Relaxed crystal structures

EuGa2 (P63/mmc), relaxed in r2SCAN:
{"group": "P6_3/mmc", "cell": {"a": 4.519, "c": 7.544}, "sites": [["Eu", "2b", 0, 0, 0.25], ["Ga", "4f", "1/3", "2/3", 0.0375]]}

Eu2Ga3Ge (P-6m2), relaxed in r2SCAN:
{"group": "P-6m2", "cell": {"a": 4.237, "c": 18.131}, "sites": [["Eu", "1a", 0, 0, 0], ["Eu", "2g", 0, 0, 0.247], ["Eu", "1b", 0, 0, 0.5], ["Ga", "2h", "1/3", "2/3", 0.1214], ["Ga", "2i", "2/3", "1/3", 0.1294], ["Ga", "2i", "2/3", "1/3", 0.3572], ["Ge", "2h", "1/3", "2/3", 0.3863]]}

EuGa2 (Immm), relaxed in r2SCAN:
{"group": "Immm", "cell": {"a": 4.471, "b": 7.574, "c": 7.926}, "sites": [["Eu", "2b", 0, 0.5, 0.5], ["Eu", "2c", 0.5, 0.5, 0], ["Ga", "8l", 0, 0.2117, 0.1707]]}

EuGa2 (Cmmm), relaxed in r2SCAN:
{"group": "Cmmm", "cell": {"a": 15.736, "b": 7.568, "c": 4.496}, "sites": [["Eu", "2d", 0, 0, 0.5], ["Eu", "2c", 0.5, 0, 0.5], ["Eu", "4g", 0.2507, 0, 0], ["Ga", "8p", 0.0856, 0.2115, 0], ["Ga", "8q", 0.1667, 0.2866, 0.5]]}
